Relaxed structures from a DFT study of CHCCHCCHCO adsorbed on Ru(0001)

They can include metastable forms and reference structures, such as a clean host or a free molecule. Learned potentials proposed many of the starting structures, and made any amorphous part.

A slab (C6H3ORu64), relaxed in rev-vdW-DF2 with the first 32 atoms held:
74
Lattice="10.8425 0 0 -5.4212 9.3898 0 0 0 22.5" pbc="T T F"
Ru 0 1.565 6
Ru 2.711 1.565 6
Ru 5.421 1.565 6
Ru 8.132 1.565 6
Ru -1.355 3.912 6
Ru 1.355 3.912 6
Ru 4.066 3.912 6
Ru 6.777 3.912 6
Ru -2.711 6.26 6
Ru 0 6.26 6
Ru 2.711 6.26 6
Ru 5.421 6.26 6
Ru -4.066 8.607 6
Ru -1.355 8.607 6
Ru 1.355 8.607 6
Ru 4.066 8.607 6
Ru 1.355 0.783 8.138
Ru 4.066 0.783 8.138
Ru 6.777 0.783 8.138
Ru 9.487 0.783 8.138
Ru 0 3.13 8.138
Ru 2.711 3.13 8.138
Ru 5.421 3.13 8.138
Ru 8.132 3.13 8.138
Ru -1.355 5.477 8.138
Ru 1.355 5.477 8.138
Ru 4.066 5.477 8.138
Ru 6.777 5.477 8.138
Ru -2.711 7.825 8.138
Ru 0 7.825 8.138
Ru 2.711 7.825 8.138
Ru 5.421 7.825 8.138
Ru -2.706 6.24 10.23
Ru 0.015 1.565 10.262
Ru 2.712 1.572 10.256
Ru 5.425 1.578 10.255
Ru 8.151 1.57 10.258
Ru -1.344 3.906 10.277
Ru 1.363 3.914 10.277
Ru 4.077 3.909 10.274
Ru 6.784 3.91 10.274
Ru 2.716 6.249 10.256
Ru 0.001 6.253 10.261
Ru 5.433 6.256 10.269
Ru -4.053 8.594 10.293
Ru -1.349 8.605 10.258
Ru 1.356 8.613 10.269
Ru 4.073 8.61 10.267
Ru 1.389 0.797 12.334
Ru -0.003 3.137 12.332
Ru 5.433 3.133 12.332
Ru 8.141 3.13 12.337
Ru 2.723 3.157 12.331
Ru -1.358 5.465 12.321
Ru 1.352 5.46 12.318
Ru 4.068 5.45 12.32
Ru 6.793 5.491 12.322
Ru 4.072 0.845 12.413
Ru 6.795 0.836 12.376
Ru 9.485 0.83 12.392
Ru -2.723 7.835 12.373
Ru 0.015 7.797 12.392
Ru 2.71 7.801 12.353
Ru 5.438 7.827 12.376
C -1.026 8.935 13.974
C 3.943 8.887 13.975
C -2.406 9.041 14.022
C 1.434 8.964 14.018
O 5.069 8.351 14.375
C 2.68 8.431 14.503
C 0.18 8.453 14.536
H -3.01 9.319 14.894
H 2.702 7.687 15.312
H 0.165 7.733 15.366

A slab (C6H3ORu64), relaxed in rev-vdW-DF2 with the first 32 atoms held:
74
Lattice="10.8425 0 0 -5.4212 9.3898 0 0 0 22.5" pbc="T T F"
Ru 0 1.565 6
Ru 2.711 1.565 6
Ru 5.421 1.565 6
Ru 8.132 1.565 6
Ru -1.355 3.912 6
Ru 1.355 3.912 6
Ru 4.066 3.912 6
Ru 6.777 3.912 6
Ru -2.711 6.26 6
Ru 0 6.26 6
Ru 2.711 6.26 6
Ru 5.421 6.26 6
Ru -4.066 8.607 6
Ru -1.355 8.607 6
Ru 1.355 8.607 6
Ru 4.066 8.607 6
Ru 1.355 0.783 8.138
Ru 4.066 0.783 8.138
Ru 6.777 0.783 8.138
Ru 9.487 0.783 8.138
Ru 0 3.13 8.138
Ru 2.711 3.13 8.138
Ru 5.421 3.13 8.138
Ru 8.132 3.13 8.138
Ru -1.355 5.477 8.138
Ru 1.355 5.477 8.138
Ru 4.066 5.477 8.138
Ru 6.777 5.477 8.138
Ru -2.711 7.825 8.138
Ru 0 7.825 8.138
Ru 2.711 7.825 8.138
Ru 5.421 7.825 8.138
Ru -1.362 3.923 10.217
Ru -4.047 8.601 10.246
Ru 1.351 8.6 10.248
Ru 0.019 1.574 10.277
Ru 2.728 1.56 10.274
Ru 5.428 1.561 10.273
Ru 8.143 1.561 10.276
Ru 1.364 3.917 10.286
Ru 4.06 3.89 10.258
Ru 6.781 3.903 10.267
Ru 2.71 6.246 10.26
Ru -2.696 6.261 10.272
Ru 0.008 6.251 10.262
Ru 5.44 6.268 10.261
Ru -1.342 8.606 10.281
Ru 4.09 8.6 10.271
Ru 1.35 0.728 12.343
Ru 4.109 0.783 12.334
Ru 6.771 0.769 12.323
Ru 9.468 0.813 12.326
Ru 5.44 3.13 12.327
Ru 8.145 3.131 12.318
Ru -1.329 5.45 12.323
Ru 4.181 5.457 12.343
Ru 6.807 5.464 12.323
Ru -2.693 7.801 12.321
Ru -0.006 7.824 12.323
Ru -0.025 3.105 12.373
Ru 5.426 7.794 12.402
Ru 2.759 7.876 12.359
Ru 2.755 3.131 12.483
Ru 1.31 5.509 12.498
C 3.431 6.515 13.922
C 0.973 2.329 13.99
C 4.149 7.705 14.049
C 2.105 4.476 14.088
O 0.837 1.086 14.36
C 1.918 3.198 14.638
C 2.374 5.782 14.565
H 4.227 8.345 14.937
H 2.449 2.867 15.54
H 1.864 6.157 15.464
